Relaxed structures from a DFT study of the reaction P2(g) → P2* (adsorption of a growth species) on clean Si(111)-2×2 with adatoms

They can include metastable forms and reference structures, such as a clean host or a free molecule. Learned potentials proposed many of the starting structures, and made any amorphous part.

A slab (H12P2Si99), relaxed in r2SCAN+rVV10 with the first 36 atoms held:
113
Lattice="13.3149 0 0 6.6575 11.5311 0 0 0 27.5" pbc="T T F"
H 0 0 6
H 6.657 0 6
H 3.329 1.922 6
H 9.986 1.922 6
H 6.658 3.844 6
H 13.315 3.844 6
H 3.329 5.766 6
H 9.986 5.766 6
H 6.657 7.687 6
H 13.315 7.687 6
H 9.986 9.609 6
H 16.644 9.609 6
Si 0 0 7.49
Si 6.657 0 7.49
Si 3.329 1.922 7.49
Si 9.986 1.922 7.49
Si 6.658 3.844 7.49
Si 13.315 3.844 7.49
Si 3.329 5.766 7.49
Si 9.986 5.766 7.49
Si 6.657 7.687 7.49
Si 13.315 7.687 7.49
Si 9.986 9.609 7.49
Si 16.644 9.609 7.49
Si 2.219 0 8.275
Si 8.877 0 8.275
Si 5.548 1.922 8.275
Si 12.205 1.922 8.275
Si 2.219 3.844 8.275
Si 8.877 3.844 8.275
Si 5.548 5.766 8.275
Si 12.205 5.766 8.275
Si 8.877 7.687 8.275
Si 15.534 7.687 8.275
Si 5.548 9.609 8.275
Si 12.205 9.609 8.275
Si 2.216 0.01 10.632
Si 5.542 1.932 10.592
Si 12.211 1.919 10.636
Si 2.216 3.839 10.639
Si 8.873 3.85 10.632
Si 5.549 5.766 10.638
Si 12.223 5.766 10.597
Si 8.873 7.681 10.632
Si 15.531 7.692 10.638
Si 5.542 9.599 10.592
Si 12.211 9.613 10.636
Si 15.531 11.522 10.632
Si 4.449 0.025 11.392
Si 7.743 1.918 11.381
Si 4.443 3.83 11.412
Si 11.107 3.865 11.383
Si 7.765 5.766 11.448
Si 14.42 5.766 11.427
Si 11.107 7.666 11.383
Si 17.758 7.701 11.412
Si 7.743 9.613 11.381
Si 17.764 11.506 11.392
Si 1.108 1.922 11.456
Si 14.423 9.61 11.456
Si 4.472 0.075 13.745
Si 7.698 1.91 13.729
Si 11.13 3.911 13.732
Si 11.131 7.621 13.731
Si 7.698 9.622 13.729
Si 17.788 11.457 13.745
Si 14.418 1.919 13.83
Si 4.46 3.796 13.767
Si 7.77 5.766 13.819
Si 14.396 5.766 13.79
Si 17.775 7.737 13.767
Si 14.418 9.613 13.83
Si 9.991 1.919 14.162
Si 9.991 9.612 14.162
Si 3.361 5.766 14.379
Si 6.668 3.837 14.612
Si 13.309 3.837 14.635
Si 9.978 5.766 14.643
Si 6.668 7.695 14.612
Si 13.31 7.695 14.635
Si 13.313 0.004 14.655
Si 3.312 1.924 14.658
Si 16.627 9.608 14.657
Si 13.313 11.528 14.654
Si 9.973 1.906 16.437
Si 9.973 9.631 16.437
Si 16.6 5.768 16.679
Si 6.635 3.661 16.999
Si 13.192 3.935 17.019
Si 10.138 5.768 17.046
Si 13.191 7.599 17.019
Si 6.636 7.873 16.999
Si 6.561 0.144 17.061
Si 3.428 1.911 17.057
Si 16.743 9.624 17.057
Si 19.875 11.389 17.061
Si 5.648 5.767 17.486
Si 8.905 0.108 17.572
Si 12.07 1.901 17.565
Si 8.954 3.744 17.556
Si 15.5 3.887 17.627
Si 15.499 7.647 17.626
Si 8.954 7.791 17.555
Si 12.07 9.632 17.565
Si 8.904 11.427 17.572
Si 12.214 5.766 18.15
Si 5.516 1.945 18.17
Si 18.831 9.588 18.17
Si 9.975 1.92 18.844
Si 9.975 9.614 18.844
Si 4.199 5.767 19.274
P 15.739 4.599 19.834
P 15.739 6.934 19.833

A slab (H12P2Si99), relaxed in r2SCAN+rVV10 with the first 36 atoms held:
113
Lattice="13.3149 0 0 6.6575 11.5311 0 0 0 27.5" pbc="T T F"
H 0 0 6
H 6.657 0 6
H 3.329 1.922 6
H 9.986 1.922 6
H 6.658 3.844 6
H 13.315 3.844 6
H 3.329 5.766 6
H 9.986 5.766 6
H 6.657 7.687 6
H 13.315 7.687 6
H 9.986 9.609 6
H 16.644 9.609 6
Si 0 0 7.49
Si 6.657 0 7.49
Si 3.329 1.922 7.49
Si 9.986 1.922 7.49
Si 6.658 3.844 7.49
Si 13.315 3.844 7.49
Si 3.329 5.766 7.49
Si 9.986 5.766 7.49
Si 6.657 7.687 7.49
Si 13.315 7.687 7.49
Si 9.986 9.609 7.49
Si 16.644 9.609 7.49
Si 2.219 0 8.275
Si 8.877 0 8.275
Si 5.548 1.922 8.275
Si 12.205 1.922 8.275
Si 2.219 3.844 8.275
Si 8.877 3.844 8.275
Si 5.548 5.766 8.275
Si 12.205 5.766 8.275
Si 8.877 7.687 8.275
Si 15.534 7.687 8.275
Si 5.548 9.609 8.275
Si 12.205 9.609 8.275
Si 2.222 0.009 10.64
Si 8.869 0.004 10.634
Si 5.562 1.918 10.596
Si 12.211 1.934 10.635
Si 2.223 3.844 10.629
Si 12.196 5.748 10.599
Si 5.568 5.751 10.625
Si 8.873 7.676 10.633
Si 15.529 7.691 10.633
Si 12.196 9.607 10.623
Si 18.858 9.623 10.595
Si 8.871 3.854 10.653
Si 4.457 0.021 11.408
Si 11.1 0.005 11.399
Si 1.116 1.933 11.44
Si 7.752 1.925 11.427
Si 4.455 3.817 11.392
Si 11.096 3.851 11.441
Si 14.398 5.763 11.389
Si 4.466 7.689 11.352
Si 11.107 7.661 11.391
Si 7.748 9.603 11.381
Si 14.404 9.612 11.414
Si 7.765 5.777 11.486
Si 4.477 3.774 13.745
Si 14.343 5.759 13.741
Si 11.131 7.612 13.744
Si 4.501 7.713 13.688
Si 7.703 9.602 13.73
Si 17.76 11.518 13.749
Si 4.497 0.061 13.768
Si 7.699 1.924 13.788
Si 1.131 1.95 13.805
Si 11.106 3.868 13.81
Si 14.374 9.61 13.767
Si 7.759 5.789 13.881
Si 16.638 5.759 14.162
Si 9.995 9.606 14.178
Si 9.942 1.917 14.423
Si 16.613 9.569 14.419
Si 0.02 0.021 14.543
Si 13.318 7.69 14.639
Si 3.334 1.916 14.665
Si 13.32 3.838 14.664
Si 6.651 3.86 14.665
Si 9.982 5.769 14.676
Si 6.643 7.724 14.712
Si 13.338 11.52 14.696
Si 3.404 5.683 16.437
Si 10.04 9.588 16.456
Si 10.091 1.896 16.729
Si 16.617 9.503 16.73
Si 0.085 0.011 16.9
Si 13.256 7.538 17.047
Si 6.691 0.078 17.113
Si 3.554 1.902 17.077
Si 6.634 3.74 17.055
Si 13.327 3.98 17.059
Si 10.153 5.803 17.071
Si 6.585 7.837 17.175
Si 15.605 7.509 17.499
Si 12.264 1.935 17.629
Si 2.342 3.909 17.572
Si 5.459 5.763 17.621
Si 8.958 7.811 17.626
Si 12.143 9.595 17.561
Si 9.026 11.419 17.576
Si 8.936 3.854 17.712
Si 18.685 9.854 17.737
Si 15.718 11.458 17.748
Si 5.638 1.912 18.175
Si 12.239 5.757 18.181
Si 3.338 5.768 18.85
Si 10.048 9.609 18.867
Si 9.274 2.024 19.177
P 17.4 10.921 19.425
P 11.495 1.481 19.76

A slab (H12P2Si99), relaxed in r2SCAN+rVV10 with the first 36 atoms held:
113
Lattice="13.3149 0 0 6.6575 11.5311 0 0 0 27.5" pbc="T T F"
H 0 0 6
H 6.657 0 6
H 3.329 1.922 6
H 9.986 1.922 6
H 6.658 3.844 6
H 13.315 3.844 6
H 3.329 5.766 6
H 9.986 5.766 6
H 6.657 7.687 6
H 13.315 7.687 6
H 9.986 9.609 6
H 16.644 9.609 6
Si 0 0 7.49
Si 6.657 0 7.49
Si 3.329 1.922 7.49
Si 9.986 1.922 7.49
Si 6.658 3.844 7.49
Si 13.315 3.844 7.49
Si 3.329 5.766 7.49
Si 9.986 5.766 7.49
Si 6.657 7.687 7.49
Si 13.315 7.687 7.49
Si 9.986 9.609 7.49
Si 16.644 9.609 7.49
Si 2.219 0 8.275
Si 8.877 0 8.275
Si 5.548 1.922 8.275
Si 12.205 1.922 8.275
Si 2.219 3.844 8.275
Si 8.877 3.844 8.275
Si 5.548 5.766 8.275
Si 12.205 5.766 8.275
Si 8.877 7.687 8.275
Si 15.534 7.687 8.275
Si 5.548 9.609 8.275
Si 12.205 9.609 8.275
Si 5.568 1.922 10.599
Si 12.206 1.914 10.634
Si 2.219 3.838 10.634
Si 8.864 3.843 10.635
Si 5.546 5.769 10.629
Si 12.196 5.755 10.595
Si 8.868 7.686 10.64
Si 15.537 7.712 10.625
Si 12.217 9.612 10.634
Si 18.86 9.623 10.596
Si 8.884 11.524 10.623
Si 15.528 11.521 10.653
Si 4.456 0.023 11.391
Si 1.117 1.902 11.415
Si 7.76 1.918 11.441
Si 4.454 3.822 11.389
Si 11.09 3.845 11.4
Si 7.755 5.765 11.44
Si 14.409 5.788 11.353
Si 4.453 7.715 11.39
Si 11.111 7.673 11.382
Si 7.74 9.615 11.406
Si 17.758 11.517 11.427
Si 14.417 9.602 11.487
Si 4.485 0.067 13.744
Si 4.485 3.776 13.74
Si 14.37 5.807 13.689
Si 11.134 7.635 13.731
Si 4.479 7.756 13.744
Si 1.134 1.878 13.768
Si 7.741 1.918 13.809
Si 11.103 3.856 13.751
Si 7.732 5.771 13.806
Si 7.685 9.63 13.766
Si 17.786 11.472 13.788
Si 14.409 9.591 13.883
Si 3.337 5.763 14.163
Si 9.984 9.617 14.179
Si 10.012 1.885 14.425
Si 13.365 3.837 14.421
Si 9.958 5.772 14.545
Si 3.326 1.924 14.64
Si 13.313 0.025 14.696
Si 6.66 3.85 14.663
Si 6.659 7.696 14.664
Si 13.291 7.657 14.714
Si 16.635 9.596 14.665
Si 13.313 11.526 14.677
Si 16.682 5.878 16.436
Si 9.981 9.675 16.456
Si 9.959 2.031 16.731
Si 13.424 3.874 16.733
Si 9.934 5.837 16.901
Si 3.491 1.949 17.047
Si 6.542 0.128 17.072
Si 6.533 3.786 17.059
Si 6.563 7.898 17.074
Si 16.748 9.643 17.055
Si 19.888 11.522 17.113
Si 13.221 7.55 17.177
Si 2.343 3.998 17.498
Si 8.836 3.89 17.631
Si 5.434 5.842 17.571
Si 15.581 7.614 17.621
Si 8.901 7.877 17.574
Si 12.058 9.619 17.627
Si 8.92 11.489 17.563
Si 8.837 0.046 17.712
Si 12.177 2.119 17.749
Si 12.083 5.487 17.74
Si 5.539 1.957 18.184
Si 18.827 9.694 18.178
Si 16.64 5.774 18.849
Si 9.953 9.664 18.868
Si 10.252 1.254 19.175
P 11.799 3.843 19.426
P 9.612 3.447 19.761

A slab (H12P2Si99), relaxed in r2SCAN+rVV10 with the first 36 atoms held:
113
Lattice="13.3149 0 0 6.6575 11.5311 0 0 0 27.5" pbc="T T F"
H 0 0 6
H 6.657 0 6
H 3.329 1.922 6
H 9.986 1.922 6
H 6.658 3.844 6
H 13.315 3.844 6
H 3.329 5.766 6
H 9.986 5.766 6
H 6.657 7.687 6
H 13.315 7.687 6
H 9.986 9.609 6
H 16.644 9.609 6
Si 0 0 7.49
Si 6.657 0 7.49
Si 3.329 1.922 7.49
Si 9.986 1.922 7.49
Si 6.658 3.844 7.49
Si 13.315 3.844 7.49
Si 3.329 5.766 7.49
Si 9.986 5.766 7.49
Si 6.657 7.687 7.49
Si 13.315 7.687 7.49
Si 9.986 9.609 7.49
Si 16.644 9.609 7.49
Si 2.219 0 8.275
Si 8.877 0 8.275
Si 5.548 1.922 8.275
Si 12.205 1.922 8.275
Si 2.219 3.844 8.275
Si 8.877 3.844 8.275
Si 5.548 5.766 8.275
Si 12.205 5.766 8.275
Si 8.877 7.687 8.275
Si 15.534 7.687 8.275
Si 5.548 9.609 8.275
Si 12.205 9.609 8.275
Si 2.213 0.012 10.638
Si 5.553 1.921 10.591
Si 12.218 1.924 10.646
Si 8.882 3.848 10.636
Si 15.516 3.838 10.632
Si 5.556 5.764 10.631
Si 12.196 5.758 10.597
Si 8.877 7.694 10.627
Si 15.527 7.683 10.635
Si 12.211 9.61 10.637
Si 18.857 9.619 10.593
Si 15.536 11.522 10.633
Si 4.446 0.024 11.393
Si 7.755 1.918 11.39
Si 4.433 3.821 11.369
Si 11.108 3.855 11.425
Si 7.777 5.777 11.426
Si 14.39 5.761 11.408
Si 4.451 7.704 11.38
Si 11.107 7.668 11.398
Si 7.741 9.614 11.392
Si 14.426 9.602 11.443
Si 17.764 11.522 11.412
Si 1.117 1.925 11.485
Si 4.47 0.061 13.747
Si 7.72 1.91 13.736
Si 4.449 3.777 13.712
Si 4.479 7.742 13.726
Si 7.687 9.616 13.745
Si 11.124 3.882 13.788
Si 7.786 5.796 13.784
Si 14.334 5.753 13.77
Si 11.13 7.618 13.754
Si 14.432 9.587 13.81
Si 17.788 11.483 13.767
Si 1.125 1.928 13.877
Si 16.636 5.764 14.174
Si 9.98 9.604 14.182
Si 9.982 1.909 14.328
Si 6.654 3.876 14.498
Si 6.659 7.683 14.639
Si 16.646 9.596 14.618
Si 13.325 11.505 14.599
Si 0.007 0.008 14.664
Si 3.353 1.923 14.701
Si 13.31 3.827 14.712
Si 9.977 5.764 14.661
Si 13.312 7.693 14.666
Si 16.55 5.795 16.449
Si 9.945 9.661 16.459
Si 9.913 2.009 16.617
Si 6.562 3.908 16.834
Si 6.628 0.029 16.988
Si 6.562 7.847 17.043
Si 16.793 9.587 16.996
Si 3.458 1.962 17.143
Si 13.205 3.955 17.13
Si 10.085 5.818 17.064
Si 13.2 7.569 17.077
Si 19.879 11.438 17.056
Si 5.371 5.83 17.545
Si 8.785 3.884 17.606
Si 15.562 3.979 17.635
Si 15.546 7.621 17.562
Si 8.899 7.822 17.568
Si 12.043 9.608 17.59
Si 8.91 11.464 17.615
Si 15.581 11.529 17.615
Si 12.051 1.907 17.693
Si 5.74 2 17.868
Si 12.156 5.779 18.197
Si 18.841 9.63 18.155
Si 16.64 5.816 18.862
Si 9.95 9.618 18.871
Si 9.998 1.526 19.07
P 8.485 3.164 19.781
P 6.53 2.22 19.962

A slab (H12P2Si99), relaxed in r2SCAN+rVV10 with the first 36 atoms held:
113
Lattice="13.3149 0 0 6.6575 11.5311 0 0 0 27.5" pbc="T T F"
H 0 0 6
H 6.657 0 6
H 3.329 1.922 6
H 9.986 1.922 6
H 6.658 3.844 6
H 13.315 3.844 6
H 3.329 5.766 6
H 9.986 5.766 6
H 6.657 7.687 6
H 13.315 7.687 6
H 9.986 9.609 6
H 16.644 9.609 6
Si 0 0 7.49
Si 6.657 0 7.49
Si 3.329 1.922 7.49
Si 9.986 1.922 7.49
Si 6.658 3.844 7.49
Si 13.315 3.844 7.49
Si 3.329 5.766 7.49
Si 9.986 5.766 7.49
Si 6.657 7.687 7.49
Si 13.315 7.687 7.49
Si 9.986 9.609 7.49
Si 16.644 9.609 7.49
Si 2.219 0 8.275
Si 8.877 0 8.275
Si 5.548 1.922 8.275
Si 12.205 1.922 8.275
Si 2.219 3.844 8.275
Si 8.877 3.844 8.275
Si 5.548 5.766 8.275
Si 12.205 5.766 8.275
Si 8.877 7.687 8.275
Si 15.534 7.687 8.275
Si 5.548 9.609 8.275
Si 12.205 9.609 8.275
Si 2.214 0.007 10.63
Si 5.559 1.922 10.593
Si 12.206 1.929 10.636
Si 2.224 3.848 10.627
Si 8.872 3.856 10.646
Si 5.561 5.766 10.638
Si 12.203 5.754 10.597
Si 8.88 7.67 10.632
Si 15.531 7.692 10.637
Si 12.205 9.601 10.635
Si 18.86 9.614 10.591
Si 15.525 11.529 10.633
Si 4.447 0.019 11.38
Si 7.754 1.927 11.413
Si 14.43 1.937 11.426
Si 4.456 3.824 11.392
Si 11.099 3.86 11.425
Si 14.402 5.766 11.398
Si 4.455 7.706 11.393
Si 11.11 7.655 11.408
Si 7.751 9.594 11.369
Si 14.418 9.608 11.444
Si 17.756 11.518 11.39
Si 7.766 5.774 11.484
Si 4.465 0.063 13.727
Si 4.484 3.778 13.745
Si 4.474 7.746 13.747
Si 7.704 9.586 13.712
Si 17.765 11.484 13.735
Si 7.707 1.928 13.768
Si 14.44 1.954 13.783
Si 11.114 3.887 13.787
Si 14.347 5.761 13.754
Si 11.13 7.603 13.769
Si 14.401 9.605 13.811
Si 7.764 5.782 13.876
Si 3.328 5.758 14.181
Si 9.989 9.602 14.174
Si 9.977 1.911 14.327
Si 0.029 0.013 14.497
Si 3.323 1.921 14.64
Si 16.616 9.605 14.599
Si 13.301 11.527 14.619
Si 13.318 3.835 14.661
Si 6.66 3.854 14.665
Si 9.974 5.753 14.712
Si 6.646 7.71 14.7
Si 13.321 7.688 14.667
Si 10.053 9.548 16.45
Si 3.388 5.759 16.459
Si 10.092 1.907 16.616
Si 6.756 11.484 16.834
Si 6.561 0.12 16.997
Si 3.513 1.921 17.044
Si 16.681 9.601 16.988
Si 6.619 3.719 17.056
Si 13.308 3.956 17.065
Si 10.136 5.729 17.129
Si 13.265 7.531 17.077
Si 6.625 7.819 17.141
Si 9.017 11.414 17.547
Si 8.849 0.043 17.614
Si 12.281 1.864 17.608
Si 2.323 3.932 17.569
Si 5.469 5.763 17.615
Si 15.611 7.55 17.59
Si 8.978 7.781 17.635
Si 12.139 9.589 17.564
Si 8.937 3.705 17.692
Si 18.834 9.814 17.866
Si 5.575 1.915 18.156
Si 12.24 5.731 18.197
Si 3.351 5.741 18.871
Si 10.028 9.633 18.863
Si 9.637 1.735 19.069
P 11.812 1.241 19.783
P 18.632 10.61 19.96

A slab (H12P2Si99), relaxed in r2SCAN+rVV10 with the first 36 atoms held:
113
Lattice="13.3149 0 0 6.6575 11.5311 0 0 0 27.5" pbc="T T F"
H 0 0 6
H 6.657 0 6
H 3.329 1.922 6
H 9.986 1.922 6
H 6.658 3.844 6
H 13.315 3.844 6
H 3.329 5.766 6
H 9.986 5.766 6
H 6.657 7.687 6
H 13.315 7.687 6
H 9.986 9.609 6
H 16.644 9.609 6
Si 0 0 7.49
Si 6.657 0 7.49
Si 3.329 1.922 7.49
Si 9.986 1.922 7.49
Si 6.658 3.844 7.49
Si 13.315 3.844 7.49
Si 3.329 5.766 7.49
Si 9.986 5.766 7.49
Si 6.657 7.687 7.49
Si 13.315 7.687 7.49
Si 9.986 9.609 7.49
Si 16.644 9.609 7.49
Si 2.219 0 8.275
Si 8.877 0 8.275
Si 5.548 1.922 8.275
Si 12.205 1.922 8.275
Si 2.219 3.844 8.275
Si 8.877 3.844 8.275
Si 5.548 5.766 8.275
Si 12.205 5.766 8.275
Si 8.877 7.687 8.275
Si 15.534 7.687 8.275
Si 5.548 9.609 8.275
Si 12.205 9.609 8.275
Si 2.202 0.006 10.632
Si 5.553 1.923 10.591
Si 12.218 1.92 10.646
Si 2.213 3.832 10.638
Si 8.879 3.853 10.633
Si 5.553 5.765 10.637
Si 12.2 5.756 10.593
Si 8.869 7.692 10.635
Si 15.535 7.681 10.627
Si 12.213 9.611 10.63
Si 18.853 9.617 10.597
Si 15.539 11.527 10.636
Si 4.433 0.022 11.369
Si 7.755 1.926 11.39
Si 4.446 3.82 11.393
Si 11.106 3.853 11.413
Si 7.769 5.772 11.444
Si 14.398 5.76 11.392
Si 4.45 7.707 11.398
Si 11.108 7.67 11.38
Si 7.732 9.613 11.407
Si 14.435 9.597 11.425
Si 17.765 11.52 11.424
Si 1.117 1.919 11.484
Si 4.449 0.067 13.712
Si 7.72 1.935 13.735
Si 4.471 3.783 13.746
Si 14.344 5.76 13.745
Si 11.137 7.633 13.726
Si 11.13 3.893 13.768
Si 7.774 5.788 13.81
Si 17.787 7.758 13.754
Si 7.676 9.623 13.769
Si 14.443 9.58 13.783
Si 17.781 11.494 13.786
Si 1.124 1.917 13.877
Si 16.638 5.77 14.181
Si 9.979 9.61 14.174
Si 9.982 1.935 14.327
Si 13.311 11.5 14.498
Si 6.667 3.87 14.599
Si 9.989 5.779 14.619
Si 13.317 7.693 14.639
Si 13.309 0.017 14.712
Si 3.353 1.921 14.7
Si 13.322 3.837 14.665
Si 6.654 7.683 14.666
Si 16.633 9.611 14.661
Si 9.894 9.585 16.449
Si 16.603 5.721 16.458
Si 9.916 1.842 16.616
Si 13.223 11.47 16.834
Si 6.629 3.818 16.988
Si 10.137 5.791 16.997
Si 13.218 7.53 17.043
Si 3.458 1.886 17.142
Si 13.224 3.94 17.056
Si 6.545 7.809 17.076
Si 16.742 9.562 17.065
Si 19.862 11.422 17.129
Si 12.03 9.547 17.545
Si 8.924 3.847 17.614
Si 15.569 3.914 17.615
Si 5.387 5.769 17.589
Si 15.556 7.556 17.568
Si 8.891 7.757 17.564
Si 8.904 11.399 17.634
Si 15.445 11.497 17.609
Si 12.052 1.94 17.695
Si 5.738 1.846 17.866
Si 12.185 5.746 18.157
Si 18.815 9.598 18.196
Si 16.609 5.76 18.87
Si 9.983 9.563 18.862
Si 9.998 2.318 19.07
P 8.482 0.683 19.784
P 6.529 1.632 19.961
